Relaxed structures from a DFT study of the bcc Mo(110) / about 10 Å of melt-quenched TaN / fcc Cu(111) junction

They can include metastable forms and reference structures, such as a clean host or a free molecule. Learned potentials proposed many of the starting structures, and made any amorphous part.

The stack (Cu70Mo55N32Ta32), relaxed in r2SCAN under constraints:
189
Lattice="6.7783 0 0 -0.1807 11.4158 0 0 0 43" pbc="T T F"
Mo 2.149 0.519 6.5
Mo 6.446 1.557 6.5
Mo 3.964 2.595 6.5
Mo 1.483 3.632 6.5
Mo 5.78 4.67 6.5
Mo 3.299 5.708 6.5
Mo 0.818 6.746 6.5
Mo 5.115 7.783 6.5
Mo 2.633 8.821 6.5
Mo 0.152 9.859 6.5
Mo 4.449 10.897 6.5
Mo 0 0 8.729
Mo 4.297 1.038 8.729
Mo 1.816 2.076 8.729
Mo 6.113 3.113 8.729
Mo 3.632 4.151 8.729
Mo 1.15 5.189 8.729
Mo 5.447 6.227 8.729
Mo 2.966 7.265 8.729
Mo 0.485 8.302 8.729
Mo 4.782 9.34 8.729
Mo 2.301 10.378 8.729
Mo 2.144 0.51 10.949
Mo 6.445 1.549 10.938
Mo 1.484 3.643 10.938
Mo 3.972 2.599 10.951
Mo 5.776 4.669 10.964
Mo 3.299 5.715 10.967
Mo 0.812 6.747 10.968
Mo 5.112 7.787 10.964
Mo 2.641 8.815 10.984
Mo 0.151 9.846 10.958
Mo 4.443 10.894 10.969
Mo 4.329 1.051 13.139
Mo 1.808 2.096 13.121
Mo 6.153 3.117 13.183
Mo 3.611 4.14 13.179
Mo 1.15 5.199 13.209
Mo 5.46 6.226 13.216
Mo 2.93 7.27 13.193
Mo 0.471 8.3 13.242
Mo 4.815 9.355 13.23
Mo 2.279 10.335 13.199
Mo 6.59 11.405 13.188
Mo 2.231 0.572 15.184
Mo 3.975 2.573 15.304
Mo 6.453 1.527 15.363
Mo 5.695 4.664 15.391
Mo 3.316 5.682 15.408
Mo 5.05 7.738 15.358
Mo 4.466 10.839 15.416
Mo 1.452 3.739 15.462
Mo 2.704 8.813 15.452
Mo 0.893 6.788 15.576
Mo 0.225 9.887 15.809
N 0.9 0.312 16.762
N 0.421 4.967 16.81
N 6.497 8.09 16.848
N 4.199 5.061 17.163
Ta 1.967 2.048 17.593
Ta 2.678 10.87 17.635
Ta 5.795 6.24 17.804
Ta 4.843 9.041 17.845
Ta 5.909 0.373 17.95
Ta 4.767 3.202 18.02
Ta 2.908 6.681 17.992
N 3.964 1.215 18.121
N 2.898 8.847 18.305
N -0.019 2.463 18.366
Ta 0.896 8.645 18.498
Ta 0.919 4.365 18.921
N 0.863 6.551 18.892
N 2.864 3.342 19.038
N 4.605 7.272 19.132
N 6.262 10.03 19.119
N 5.514 4.692 19.408
Ta 3.623 1.533 20.152
Ta 6.666 1.819 20.302
Ta 1.265 10.855 20.306
Ta 3.596 4.949 20.425
Ta 3.527 8.454 20.402
N 1.345 8.771 20.658
N 3.267 10.688 20.78
Ta 1.229 6.718 20.922
Ta 5.287 10.735 20.871
N 1.741 1.448 21.039
N 1.431 4.634 21.105
Ta 6.106 4.336 21.424
N 3.975 3.269 21.615
N 3.191 6.658 21.652
N 5.231 8.681 21.65
N 6.674 2.545 22.28
Ta 5.197 6.812 22.347
Ta 2.056 3.16 22.507
Ta 0.334 9.269 22.634
Ta 4.889 1.759 22.921
N 0.501 7.215 22.863
Ta 3.159 10.614 22.936
N 5.3 11.14 22.898
Ta 0.866 0.79 23.1
N 2.903 1.2 23.199
Ta 2.396 6.81 23.713
N 2.644 4.73 23.815
N 6.141 5.104 23.815
N 2.305 8.952 23.793
N 4.379 6.95 24.333
N 1.262 2.535 24.462
N 4.639 2.919 24.59
N 6.257 9.137 24.614
Ta 6.371 7.136 24.933
Ta 0.939 4.524 25.021
Ta 4.457 4.829 25.003
Ta 5.262 10.978 24.982
Ta 1.233 10.23 25.22
Ta 3.091 1.526 25.264
Ta 3.818 8.759 25.3
N 3.197 10.893 25.294
N 1.448 6.475 25.439
Ta 6.291 2.072 25.526
Cu 5.963 4.931 27.229
Cu 0.25 0.057 27.378
Cu 4.068 3.295 27.42
Cu 1.117 6.546 27.384
Cu 5.388 7.381 27.447
Cu 4.694 0.924 27.519
Cu 1.705 4.056 27.518
Cu 3.555 5.718 27.496
Cu 2.568 10.672 27.536
Cu 2.986 8.223 27.633
Cu 0.61 9.01 27.553
Cu 5.001 9.796 27.591
Cu 2.09 1.665 27.651
Cu 6.553 2.629 27.884
Cu 0.593 5.141 29.488
Cu 0.11 7.577 29.536
Cu 1.68 0.249 29.62
Cu 3.615 1.898 29.602
Cu 3.071 4.348 29.606
Cu 4.965 5.983 29.561
Cu 2.51 6.771 29.57
Cu 4.46 8.414 29.636
Cu 6.384 10.051 29.633
Cu 3.955 10.876 29.607
Cu 6.055 1.072 29.663
Cu 5.441 3.586 29.706
Cu 2.016 9.251 29.652
Cu 1.214 2.728 29.765
Cu 2.04 5.394 31.65
Cu 6.403 6.207 31.641
Cu 3.115 0.503 31.678
Cu 0.687 1.308 31.713
Cu 5.023 2.132 31.694
Cu 2.62 2.955 31.717
Cu 0.144 3.781 31.702
Cu 4.478 4.609 31.704
Cu 3.959 7.024 31.665
Cu 1.531 7.835 31.663
Cu 5.894 8.643 31.669
Cu 3.45 9.472 31.689
Cu 1.019 10.289 31.702
Cu 5.361 11.095 31.689
Cu 4.532 0.742 33.741
Cu 2.098 1.557 33.741
Cu 6.443 2.373 33.741
Cu 4.009 3.188 33.741
Cu 1.576 4.004 33.741
Cu 5.92 4.819 33.741
Cu 3.486 5.634 33.741
Cu 1.053 6.45 33.741
Cu 5.397 7.265 33.741
Cu 2.964 8.081 33.741
Cu 0.53 8.896 33.741
Cu 4.874 9.712 33.741
Cu 2.441 10.527 33.741
Cu 0.007 11.342 33.741
Cu 1.618 0.161 35.806
Cu 5.963 0.976 35.806
Cu 3.529 1.792 35.806
Cu 1.095 2.607 35.806
Cu 5.44 3.423 35.806
Cu 3.006 4.238 35.806
Cu 0.573 5.053 35.806
Cu 4.917 5.869 35.806
Cu 2.483 6.684 35.806
Cu 0.05 7.5 35.806
Cu 4.394 8.315 35.806
Cu 1.96 9.13 35.806
Cu 6.305 9.946 35.806
Cu 3.871 10.761 35.806

The stack (Cu70Mo55N32Ta32), relaxed in r2SCAN under constraints:
189
Lattice="6.7783 0 0 -0.1807 11.4158 0 0 0 43" pbc="T T F"
Mo 2.149 0.519 6.5
Mo 6.446 1.557 6.5
Mo 3.964 2.595 6.5
Mo 1.483 3.632 6.5
Mo 5.78 4.67 6.5
Mo 3.299 5.708 6.5
Mo 0.818 6.746 6.5
Mo 5.115 7.783 6.5
Mo 2.633 8.821 6.5
Mo 0.152 9.859 6.5
Mo 4.449 10.897 6.5
Mo 0 0 8.729
Mo 4.297 1.038 8.729
Mo 1.816 2.076 8.729
Mo 6.113 3.113 8.729
Mo 3.632 4.151 8.729
Mo 1.15 5.189 8.729
Mo 5.447 6.227 8.729
Mo 2.966 7.265 8.729
Mo 0.485 8.302 8.729
Mo 4.782 9.34 8.729
Mo 2.301 10.378 8.729
Mo 5.763 4.66 10.946
Mo 3.295 5.704 10.948
Mo 2.154 0.508 10.964
Mo 6.448 1.551 10.972
Mo 3.954 2.576 10.959
Mo 1.474 3.617 10.958
Mo 0.813 6.752 10.955
Mo 5.128 7.796 10.96
Mo 2.64 8.821 10.958
Mo 0.162 9.874 10.961
Mo 4.457 10.897 10.974
Mo 1.124 5.187 13.14
Mo 4.311 1.019 13.214
Mo 1.814 2.067 13.212
Mo 6.069 3.087 13.174
Mo 3.603 4.151 13.173
Mo 5.42 6.217 13.156
Mo 2.996 7.307 13.171
Mo 0.532 8.333 13.181
Mo 4.784 9.366 13.194
Mo 2.329 10.358 13.227
Mo -0.17 11.41 13.23
Mo 0.914 6.741 15.23
Mo 1.298 3.62 15.32
Mo 5.171 7.832 15.307
Mo 2.192 0.407 15.433
Mo 4.037 2.616 15.425
Mo 5.716 4.839 15.435
Mo 0.155 9.886 15.441
Mo 6.471 1.487 15.518
Mo 3.223 5.635 15.452
Mo 2.736 8.704 15.629
Mo 4.498 10.962 15.61
N 2.844 3.89 16.523
N 6.205 6.536 16.697
N 0.478 2.853 17.198
Ta 2.312 1.984 17.576
Ta 0.474 8.119 17.628
Ta 4.338 7.281 17.804
Ta 5.477 2.194 17.944
Ta 0.169 4.978 17.917
N 2.524 8.153 17.906
Ta 2.255 10.374 17.949
Ta 3.852 4.498 18.152
Ta 5.497 10.65 18.171
N 1.942 4.555 18.992
N 0.53 9.751 19.027
N 1.95 0.719 19.068
N 5.709 3.978 19.203
N 0.274 6.658 19.291
N 3.862 10.251 19.279
N 5.913 0.914 19.609
Ta 2.321 6.632 19.606
N 4.39 7.55 19.943
Ta 3.748 0.746 20.12
Ta 5.357 5.747 20.295
Ta 6.343 8.395 20.372
Ta 0.554 11.224 20.511
Ta 5.823 2.739 20.816
Ta 2.625 4.014 20.833
Ta 3.466 9.168 21.08
N 2.461 10.982 21.503
N 0.841 3.05 21.554
N 4.549 4.275 21.617
N 2.104 5.752 21.608
N 5.313 9.778 21.704
N 6.365 6.882 21.903
N 4.484 1.476 21.975
Ta 2.223 1.623 22.434
N 3.659 7.589 22.529
N 0.567 0.313 22.608
Ta 1.527 7.461 22.678
Ta 3.808 5.635 23.117
Ta 5.252 11.405 23.127
Ta 0.866 4.728 23.157
Ta 5.441 8.224 23.175
Ta 1.756 10.261 23.312
N 2.664 3.713 23.373
Ta 4.548 2.826 23.532
N 5.675 4.485 24.006
N 3.772 10.553 24.183
N 2.078 8.402 24.531
N 5.493 1.515 24.75
N 3.671 5.632 25.153
N 5.119 8.125 25.23
Ta 3.116 0.887 25.304
N 0.91 4.942 25.284
Ta 5.803 6.115 25.295
N 1.529 10.734 25.427
N 1.443 2.089 25.468
Ta 0.229 8.952 25.538
Ta 1.976 6.667 25.608
Ta 6.502 3.244 25.669
Ta 2.666 3.828 25.714
Ta 3.552 9.278 25.698
Ta 0.045 0.4 25.791
N 5.828 10.285 26.767
Cu 1.551 1.875 27.754
Cu 5.392 5.022 27.776
Cu 0.385 6.785 27.837
Cu 1.963 10.797 27.795
Cu 3.977 1.057 27.894
Cu 4.748 7.496 27.915
Cu 2.343 8.291 27.861
Cu 1.038 4.311 27.986
Cu 2.921 5.84 27.995
Cu 5.909 2.607 28.061
Cu 3.527 3.417 28.061
Cu 4.293 10.021 28.074
Cu -0.033 9.185 28.186
Cu 6.455 0.249 28.292
Cu 2.496 0.788 29.942
Cu 2.005 3.228 30.042
Cu 1.464 5.688 30.042
Cu 5.814 6.487 29.963
Cu 3.382 7.296 30.031
Cu 2.825 9.735 30.004
Cu 4.45 2.384 30.109
Cu 6.338 4.064 30.051
Cu 3.943 4.853 30.058
Cu 0.958 8.085 30.077
Cu 5.271 8.926 30.116
Cu 4.743 11.389 30.14
Cu 0.119 1.631 30.155
Cu 0.463 10.546 30.176
Cu 2.991 2.165 32.111
Cu 0.569 3.01 32.142
Cu 4.911 3.803 32.138
Cu 2.481 4.62 32.108
Cu 0.035 5.447 32.105
Cu 4.397 6.256 32.106
Cu 1.964 7.056 32.126
Cu 6.295 7.868 32.128
Cu 3.846 8.698 32.125
Cu 3.309 11.142 32.111
Cu 1.101 0.542 32.151
Cu 5.436 1.356 32.171
Cu 1.441 9.489 32.154
Cu 5.767 10.322 32.164
Cu 6.44 0.302 34.188
Cu 4.006 1.117 34.188
Cu 1.572 1.933 34.188
Cu 5.917 2.748 34.188
Cu 3.483 3.564 34.188
Cu 1.05 4.379 34.188
Cu 5.394 5.194 34.188
Cu 2.96 6.01 34.188
Cu 0.527 6.825 34.188
Cu 4.871 7.641 34.188
Cu 2.438 8.456 34.188
Cu 0.004 9.271 34.188
Cu 4.348 10.087 34.188
Cu 1.915 10.902 34.188
Cu 5.009 0.068 36.253
Cu 2.576 0.883 36.253
Cu 0.142 1.698 36.253
Cu 4.486 2.514 36.253
Cu 2.053 3.329 36.253
Cu 6.397 4.145 36.253
Cu 3.963 4.96 36.253
Cu 1.53 5.775 36.253
Cu 5.874 6.591 36.253
Cu 3.441 7.406 36.253
Cu 1.007 8.222 36.253
Cu 5.351 9.037 36.253
Cu 2.918 9.853 36.253
Cu 0.484 10.668 36.253

The stack (Cu70Mo55N32Ta32), relaxed in r2SCAN under constraints:
189
Lattice="6.7783 0 0 -0.1807 11.4158 0 0 0 43" pbc="T T F"
Mo 2.149 0.519 6.5
Mo 6.446 1.557 6.5
Mo 3.964 2.595 6.5
Mo 1.483 3.632 6.5
Mo 5.78 4.67 6.5
Mo 3.299 5.708 6.5
Mo 0.818 6.746 6.5
Mo 5.115 7.783 6.5
Mo 2.633 8.821 6.5
Mo 0.152 9.859 6.5
Mo 4.449 10.897 6.5
Mo 0 0 8.729
Mo 4.297 1.038 8.729
Mo 1.816 2.076 8.729
Mo 6.113 3.113 8.729
Mo 3.632 4.151 8.729
Mo 1.15 5.189 8.729
Mo 5.447 6.227 8.729
Mo 2.966 7.265 8.729
Mo 0.485 8.302 8.729
Mo 4.782 9.34 8.729
Mo 2.301 10.378 8.729
Mo 3.958 2.59 10.947
Mo 1.483 3.644 10.949
Mo 5.773 4.678 10.948
Mo 3.302 5.713 10.95
Mo 0.815 6.761 10.95
Mo 2.154 0.51 10.956
Mo 6.441 1.558 10.957
Mo 5.124 7.787 10.961
Mo 2.637 8.817 10.973
Mo 0.147 9.864 10.968
Mo 4.436 10.889 10.975
Mo 1.814 2.037 13.132
Mo 1.116 5.204 13.119
Mo 4.343 1.06 13.232
Mo 6.055 3.085 13.196
Mo 3.669 4.162 13.179
Mo 5.423 6.229 13.2
Mo 2.968 7.253 13.182
Mo 0.457 8.299 13.227
Mo 2.274 10.33 13.216
Mo 6.563 11.384 13.211
Mo 4.779 9.354 13.256
Mo 1.459 3.602 15.118
Mo 2.143 0.535 15.211
Mo 3.177 5.62 15.425
Mo 0.797 6.778 15.36
Mo 2.66 8.895 15.44
Mo 6.488 1.526 15.537
Mo 5.789 4.695 15.479
Mo 5.01 7.661 15.537
Mo 4.428 10.908 15.504
Mo 3.884 2.554 15.622
Mo 0.02 9.894 15.603
N 0.242 3.306 16.706
N 1.166 8.223 16.715
N 6.173 6.298 16.835
N 0.947 0.046 16.906
N 4.202 4.487 16.906
N 4.951 1.544 17.145
N 3.122 10.302 17.131
Ta 2.258 3.908 17.671
Ta 4.585 9.095 17.812
Ta 2.882 0.956 17.942
Ta 4.391 6.252 18.137
Ta 1.431 9.595 18.084
Ta 5.568 3.47 18.17
Ta 6.252 0.49 18.315
Ta 1.118 6.636 18.257
N 3.012 7.897 18.675
N 3.532 2.962 19.018
N 0.776 4.446 19.04
N 6.119 9.932 18.952
N 1.232 1.254 19.153
N 3.949 0.244 19.58
Ta 6.133 5.392 20.346
N 4.192 5.982 20.314
Ta 0.083 8.37 20.267
Ta 2.559 4.661 20.406
Ta 0.406 2.603 20.451
Ta 4.362 2.032 20.632
Ta 2.042 0.047 20.76
Ta 3.019 7.661 20.754
Ta 4.816 10.398 20.795
N 4.969 8.416 21.067
N 0.199 10.321 21.476
N 0.811 4.457 21.586
N 2.996 9.937 21.709
N 3.476 3.448 21.925
N 1.205 7.814 21.909
N 5.807 2.314 22.015
Ta 5.525 7.268 22.647
Ta 6.423 0.499 22.678
Ta 2.25 2.094 22.777
Ta 1.532 6.033 22.808
N 3.554 6.846 22.979
Ta 1.293 9.53 23.028
Ta -0.027 3.556 23.225
Ta 4.107 4.767 23.29
Ta 3.541 11.286 23.278
N 6.086 5.511 23.946
N 6.422 8.514 23.989
N 3.126 9.534 24.424
N 0.362 10.852 24.378
N 5.228 0.701 24.495
N 2.416 1.113 24.604
N 3.699 3.638 24.95
N 1.581 6.596 24.869
Ta 3.36 7.594 24.931
Ta 5.361 9.973 25.106
Ta 0.267 1.4 25.311
N 0.626 3.438 25.332
Ta 6.392 6.979 25.416
Ta 2.108 4.755 25.569
Ta 4.018 1.777 25.683
Ta 1.968 10.726 25.732
Ta 5.591 4.243 25.794
N 4.923 8.197 26.185
Cu 4.434 6.538 27.394
Cu 1.978 7.441 27.596
Cu 3.912 9.171 27.616
Cu 6.019 10.873 27.594
Cu 3.729 0.148 27.769
Cu 1.352 0.951 27.81
Cu 5.617 1.883 27.792
Cu 0.766 3.396 27.792
Cu 0.15 5.783 27.784
Cu 6.395 8.347 27.789
Cu 3.154 2.639 27.992
Cu 2.624 5.069 28.024
Cu 1.539 9.818 27.999
Cu 4.993 4.252 28.177
Cu 3.478 7.706 29.716
Cu 5.882 6.882 29.799
Cu 5.393 9.37 29.813
Cu 5.115 0.381 29.858
Cu 2.674 1.157 29.945
Cu 0.254 1.999 29.886
Cu 1.563 6.118 29.943
Cu 1.008 8.484 29.93
Cu 3.018 10.145 29.89
Cu 0.538 10.977 29.91
Cu 4.584 2.786 30.035
Cu 2.135 3.64 29.994
Cu 6.525 4.443 29.989
Cu 4.009 5.317 30.055
Cu 4.917 7.945 31.904
Cu 2.498 8.754 31.934
Cu 6.51 0.607 31.971
Cu 4.084 1.395 32.003
Cu 1.651 2.224 31.991
Cu 6.017 3.045 32.009
Cu 3.564 3.866 32.027
Cu 1.135 4.695 32.017
Cu 5.478 5.513 32
Cu 3.012 6.348 32.003
Cu 0.563 7.133 31.984
Cu 0.05 9.575 31.966
Cu 4.423 10.386 31.957
Cu 1.982 11.187 31.975
Cu 3.59 0.027 34.039
Cu 1.156 0.842 34.039
Cu 5.501 1.657 34.039
Cu 3.067 2.473 34.039
Cu 0.633 3.288 34.039
Cu 4.978 4.104 34.039
Cu 2.544 4.919 34.039
Cu 0.11 5.734 34.039
Cu 4.455 6.55 34.039
Cu 2.021 7.365 34.039
Cu 6.366 8.181 34.039
Cu 3.932 8.996 34.039
Cu 1.498 9.812 34.039
Cu 5.843 10.627 34.039
Cu 5.02 0.261 36.105
Cu 2.587 1.076 36.105
Cu 0.153 1.892 36.105
Cu 4.498 2.707 36.105
Cu 2.064 3.523 36.105
Cu 6.408 4.338 36.105
Cu 3.975 5.153 36.105
Cu 1.541 5.969 36.105
Cu 5.886 6.784 36.105
Cu 3.452 7.6 36.105
Cu 1.018 8.415 36.105
Cu 5.363 9.231 36.105
Cu 2.929 10.046 36.105
Cu 0.495 10.861 36.105

One of the parted halves (Cu14Mo55N32Ta32), relaxed in r2SCAN with the first 22 atoms held:
133
Lattice="6.7783 0 0 -0.1807 11.4158 0 0 0 43" pbc="T T F"
Mo 2.149 0.519 6.5
Mo 6.446 1.557 6.5
Mo 3.964 2.595 6.5
Mo 1.483 3.632 6.5
Mo 5.78 4.67 6.5
Mo 3.299 5.708 6.5
Mo 0.818 6.746 6.5
Mo 5.115 7.783 6.5
Mo 2.633 8.821 6.5
Mo 0.152 9.859 6.5
Mo 4.449 10.897 6.5
Mo 0 0 8.729
Mo 4.297 1.038 8.729
Mo 1.816 2.076 8.729
Mo 6.113 3.113 8.729
Mo 3.632 4.151 8.729
Mo 1.15 5.189 8.729
Mo 5.447 6.227 8.729
Mo 2.966 7.265 8.729
Mo 0.485 8.302 8.729
Mo 4.782 9.34 8.729
Mo 2.301 10.378 8.729
Mo 2.144 0.51 10.95
Mo 6.446 1.549 10.939
Mo 1.484 3.643 10.938
Mo 3.972 2.598 10.951
Mo 5.776 4.669 10.965
Mo 3.299 5.715 10.968
Mo 0.813 6.747 10.969
Mo 5.113 7.787 10.965
Mo 2.642 8.815 10.984
Mo 0.151 9.846 10.959
Mo 4.443 10.894 10.969
Mo 4.33 1.051 13.139
Mo 1.809 2.096 13.121
Mo 6.153 3.118 13.183
Mo 3.611 4.14 13.179
Mo 1.149 5.199 13.208
Mo 5.46 6.226 13.216
Mo 2.931 7.269 13.194
Mo 0.473 8.3 13.242
Mo 4.815 9.355 13.231
Mo 2.28 10.336 13.2
Mo 6.592 11.406 13.188
Mo 2.233 0.574 15.186
Mo 3.976 2.572 15.304
Mo 6.455 1.53 15.362
Mo 5.692 4.665 15.392
Mo 3.313 5.68 15.406
Mo 5.05 7.739 15.358
Mo 4.468 10.84 15.416
Mo 1.453 3.741 15.465
Mo 2.706 8.813 15.454
Mo 0.893 6.789 15.574
Mo 0.228 9.89 15.807
N 0.902 0.318 16.761
N 0.416 4.969 16.808
N 6.5 8.093 16.844
N 4.203 5.067 17.165
Ta 1.97 2.05 17.6
Ta 2.69 10.876 17.635
Ta 5.798 6.246 17.803
Ta 4.849 9.045 17.846
Ta 5.916 0.376 17.95
Ta 4.77 3.206 18.02
Ta 2.914 6.686 17.989
N 3.97 1.22 18.128
N 2.907 8.85 18.303
N -0.017 2.466 18.372
Ta 0.904 8.656 18.485
Ta 0.919 4.367 18.916
N 0.869 6.559 18.882
N 2.869 3.346 19.044
N 4.609 7.276 19.136
N 6.273 10.032 19.12
N 5.52 4.697 19.409
Ta 3.631 1.54 20.157
Ta 6.656 1.818 20.308
Ta 1.276 10.867 20.297
Ta 3.603 4.954 20.418
Ta 3.536 8.462 20.402
N 1.37 8.78 20.658
N 3.278 10.715 20.774
Ta 1.231 6.718 20.905
Ta 5.295 10.731 20.868
N 1.737 1.449 21.039
N 1.433 4.638 21.094
Ta 6.103 4.345 21.428
N 4.002 3.274 21.623
N 3.191 6.657 21.649
N 5.254 8.679 21.648
N 6.664 2.545 22.278
Ta 5.183 6.817 22.372
Ta 2.065 3.155 22.483
Ta 0.374 9.277 22.609
N 0.494 7.218 22.846
N 5.308 11.139 22.907
Ta 4.904 1.765 22.969
Ta 3.163 10.61 22.953
Ta 0.883 0.804 23.099
N 2.926 1.221 23.182
Ta 2.401 6.818 23.678
N 2.665 4.715 23.811
N 6.046 5.127 23.782
N 2.301 8.961 23.774
N 1.233 2.513 24.449
N 4.339 7.02 24.385
N 6.489 9.187 24.604
N 4.718 2.871 24.666
Ta 0.859 4.512 24.885
Ta 6.353 7.215 24.904
Ta 4.376 4.789 25.037
Ta 5.262 10.827 24.962
N 3.259 10.922 25.218
Ta 2.992 1.581 25.259
N 1.376 6.436 25.337
Ta 1.298 10.355 25.277
Ta 3.588 8.714 25.46
Ta 6.365 1.991 25.697
Cu 5.916 4.559 27.164
Cu 0.988 6.207 27.234
Cu 3.964 2.989 27.302
Cu 1.496 3.646 27.306
Cu 5.213 7.002 27.275
Cu 0.418 8.66 27.337
Cu -0.143 11.174 27.347
Cu 4.448 0.563 27.432
Cu 3.347 5.358 27.414
Cu 1.917 1.24 27.569
Cu 4.817 9.462 27.616
Cu 2.835 7.804 27.727
Cu 2.357 10.218 27.711
Cu 6.313 2.175 28.154

One of the parted halves (Cu14Mo55N32Ta32), relaxed in r2SCAN with the first 22 atoms held:
133
Lattice="6.7783 0 0 -0.1807 11.4158 0 0 0 43" pbc="T T F"
Mo 2.149 0.519 6.5
Mo 6.446 1.557 6.5
Mo 3.964 2.595 6.5
Mo 1.483 3.632 6.5
Mo 5.78 4.67 6.5
Mo 3.299 5.708 6.5
Mo 0.818 6.746 6.5
Mo 5.115 7.783 6.5
Mo 2.633 8.821 6.5
Mo 0.152 9.859 6.5
Mo 4.449 10.897 6.5
Mo 0 0 8.729
Mo 4.297 1.038 8.729
Mo 1.816 2.076 8.729
Mo 6.113 3.113 8.729
Mo 3.632 4.151 8.729
Mo 1.15 5.189 8.729
Mo 5.447 6.227 8.729
Mo 2.966 7.265 8.729
Mo 0.485 8.302 8.729
Mo 4.782 9.34 8.729
Mo 2.301 10.378 8.729
Mo 3.957 2.591 10.948
Mo 1.482 3.644 10.949
Mo 5.772 4.677 10.948
Mo 3.301 5.712 10.95
Mo 0.814 6.761 10.949
Mo 2.153 0.511 10.956
Mo 6.44 1.559 10.957
Mo 5.123 7.786 10.96
Mo 2.636 8.817 10.972
Mo 0.145 9.864 10.967
Mo 4.435 10.89 10.974
Mo 1.813 2.037 13.134
Mo 1.114 5.203 13.119
Mo 4.341 1.062 13.232
Mo 6.054 3.086 13.197
Mo 3.667 4.162 13.18
Mo 5.421 6.23 13.199
Mo 2.966 7.253 13.181
Mo 0.454 8.299 13.224
Mo 2.271 10.329 13.213
Mo 6.562 11.386 13.21
Mo 4.777 9.355 13.253
Mo 1.456 3.602 15.12
Mo 2.143 0.534 15.213
Mo 3.174 5.622 15.429
Mo 0.796 6.778 15.358
Mo 2.656 8.896 15.434
Mo 6.484 1.525 15.541
Mo 5.787 4.695 15.481
Mo 5.009 7.661 15.534
Mo 4.426 10.904 15.493
Mo 3.884 2.556 15.625
Mo 0.017 9.895 15.598
N 0.242 3.31 16.711
N 1.164 8.224 16.709
N 6.174 6.3 16.833
N 0.939 0.052 16.903
N 4.204 4.495 16.913
N 3.115 10.314 17.126
N 4.946 1.56 17.156
Ta 2.26 3.913 17.673
Ta 4.578 9.1 17.802
Ta 2.874 0.966 17.938
Ta 4.405 6.258 18.141
Ta 1.42 9.603 18.074
Ta 5.566 3.471 18.173
Ta 6.248 0.499 18.315
Ta 1.131 6.637 18.256
N 3.007 7.897 18.664
N 6.105 9.941 18.942
N 3.529 2.978 19.03
N 0.79 4.447 19.048
N 1.222 1.272 19.145
N 3.936 0.262 19.579
Ta 6.148 5.387 20.347
N 4.209 5.987 20.33
Ta 0.067 8.375 20.251
Ta 2.576 4.65 20.415
Ta 0.409 2.609 20.469
Ta 4.351 2.043 20.649
Ta 2.036 0.059 20.749
Ta 3.013 7.648 20.731
Ta 4.802 10.409 20.784
N 4.952 8.429 21.063
N 0.195 10.324 21.456
N 0.817 4.451 21.598
N 2.987 9.96 21.698
N 1.205 7.802 21.875
N 5.802 2.335 22.02
N 3.477 3.45 21.975
Ta 5.484 7.224 22.594
Ta 6.402 0.504 22.653
Ta 2.24 2.082 22.778
Ta 1.527 6.032 22.807
N 3.529 6.809 22.96
Ta 1.289 9.523 22.995
Ta -0.019 3.551 23.258
Ta 3.525 11.301 23.284
Ta 4.093 4.737 23.387
N 6.379 8.508 23.896
N 6.062 5.473 23.987
N 0.368 10.852 24.313
N 3.073 9.598 24.414
N 5.221 0.697 24.504
N 2.42 1.079 24.647
N 1.572 6.605 24.853
Ta 3.322 7.645 24.87
Ta 5.397 9.982 25.048
N 3.709 3.66 25.095
Ta 0.307 1.406 25.263
N 0.68 3.477 25.35
Ta 6.388 7.013 25.359
Ta 4.024 1.777 25.717
Ta 2.157 4.827 25.679
Ta 5.64 4.237 25.908
Ta 1.833 10.646 25.857
N 4.925 8.211 26.146
Cu 4.348 6.437 27.072
Cu 1.975 7.544 27.303
Cu -0.111 8.796 27.287
Cu 3.859 9.305 27.346
Cu 6.132 11.137 27.364
Cu 3.814 0.242 27.727
Cu 1.492 1.122 27.744
Cu 5.663 2.046 27.732
Cu 0.158 5.903 27.691
Cu 0.821 3.517 27.799
Cu 3.226 2.782 28.047
Cu 2.61 5.173 28.137
Cu 5.087 4.368 28.342
Cu 1.711 10.018 28.254

One of the parted halves (Cu56), relaxed in r2SCAN with the first 28 atoms held:
56
Lattice="6.7783 0 0 -0.1807 11.4158 0 0 0 43" pbc="T T F"
Cu 3.59 0.027 34.039
Cu 1.156 0.842 34.039
Cu 5.501 1.657 34.039
Cu 3.067 2.473 34.039
Cu 0.633 3.288 34.039
Cu 4.978 4.104 34.039
Cu 2.544 4.919 34.039
Cu 0.11 5.734 34.039
Cu 4.455 6.55 34.039
Cu 2.021 7.365 34.039
Cu 6.366 8.181 34.039
Cu 3.932 8.996 34.039
Cu 1.498 9.812 34.039
Cu 5.843 10.627 34.039
Cu 5.02 0.261 36.105
Cu 2.587 1.076 36.105
Cu 0.153 1.892 36.105
Cu 4.498 2.707 36.105
Cu 2.064 3.523 36.105
Cu 6.408 4.338 36.105
Cu 3.975 5.153 36.105
Cu 1.541 5.969 36.105
Cu 5.886 6.784 36.105
Cu 3.452 7.6 36.105
Cu 1.018 8.415 36.105
Cu 5.363 9.231 36.105
Cu 2.929 10.046 36.105
Cu 0.495 10.861 36.105
Cu 5.089 0.369 29.948
Cu 2.654 1.184 29.949
Cu 0.222 1.999 29.948
Cu 4.565 2.815 29.949
Cu 2.131 3.631 29.948
Cu 6.477 4.446 29.949
Cu 4.042 5.263 29.949
Cu 1.607 6.077 29.948
Cu 5.954 6.893 29.948
Cu 3.519 7.708 29.949
Cu 1.086 8.523 29.947
Cu 5.43 9.338 29.946
Cu 2.997 10.154 29.948
Cu 0.563 10.969 29.948
Cu 6.514 0.602 31.991
Cu 4.08 1.417 31.991
Cu 1.646 2.232 31.99
Cu 5.991 3.048 31.99
Cu 3.558 3.864 31.99
Cu 1.124 4.679 31.99
Cu 5.468 5.494 31.99
Cu 3.033 6.31 31.991
Cu 0.6 7.125 31.99
Cu 4.945 7.94 31.99
Cu 2.511 8.756 31.99
Cu 0.077 9.572 31.99
Cu 4.423 10.386 31.99
Cu 1.989 11.202 31.991
